Crystal record: Cu2HfSe2S (P21/m)

Cu2HfSe2S was derived from Cu2HfS3 (P21/m; itself a constructed crystal) by replacing 66.7% of the S by Se in an ordered pattern.

r2SCAN: meta-GGA DFT (VASP), gave the structure
HSE06: hybrid DFT (VASP), at the r2SCAN geometry
PBEsol: plane-wave DFT (GPAW), relaxed for itself

Computing times, on virtual CPUs of a shared AMD EPYC server
Method | k-points | One run
r2SCAN (VASP) | 4×7×3 | not given
PBEsol (GPAW) | 4×7×3 | 3.1 min on 2 CPUs
MS2 (GPAW) | 4×7×3 | 11 min on 8 CPUs
B1WC (VASP) | 2×4×1 | not given
HSE06 (VASP) | 2×4×1 | not given
One run is the wall time to compute the 12-atom cell from scratch, at fixed geometry with those k-points, plus any analysis of its bands, orbitals and charges, which differs between methods.

The formation energy's elemental references include the S8 molecule. Optical values are for the mean permittivity over polarisations, from direct transitions, broadened by 0.1 eV or more, and lack excitons, local fields and phonons. They have a k-mesh of their own (6×10×4), which can leave them a few per cent off. For HSE06 they come from the transitions of r2SCAN, all moved by the difference between the direct gaps, which can jump by a few tenths of an eV where that gap changes its k-point or its bands. The onset of absorption is not the band gap. In tests on known crystals, it was typically 23% too low in PBEsol and 8% too low in r2SCAN, but 9% too high with the hybrid HSE06.

data_Cu2HfSe2S
_symmetry_space_group_name_H-M 'P21/m'
_symmetry_Int_Tables_number 11
_cell_length_a 6.177
_cell_length_b 3.753
_cell_length_c 10.408
_cell_angle_alpha 90
_cell_angle_beta 92.32
_cell_angle_gamma 90
loop_
_atom_site_label
_atom_site_fract_x
_atom_site_fract_y
_atom_site_fract_z
Se1 0.7532 0.25 0.3869
S1 0.2478 0.75 0.2453
Se2 0.2407 0.25 0.9512
Cu1 0.0266 0.75 0.4101
Cu2 0.3879 0.25 0.744
Hf1 0.9909 0.25 0.1781

Property | r2SCAN | HSE06 | PBEsol
Band gap (eV) | 0.64 | 1.24 | 0.24
Formation energy (eV/atom) | −0.917 | n/a | −0.789
Volume per atom (Å³) | 20.09 | n/a | 19.26
Onset of strong absorption (10 per μm), in eV | 1.91 | 2.33 | 1.56

In r2SCAN the gap is indirect; the valence edge is mainly Cu d and Se p; the conduction edge is mainly Hf d. mBJ in the program VASP has no result, as it failed a test of convergence.

At 0 K, the machine-learned potential PET-MAD-S 1.6 finds no imaginary vibration in a supercell of 48 atoms. Its r2SCAN energy of mixing from Cu2HfS3 and Cu2HfSe3 in the P21/m structure is −7 meV/atom.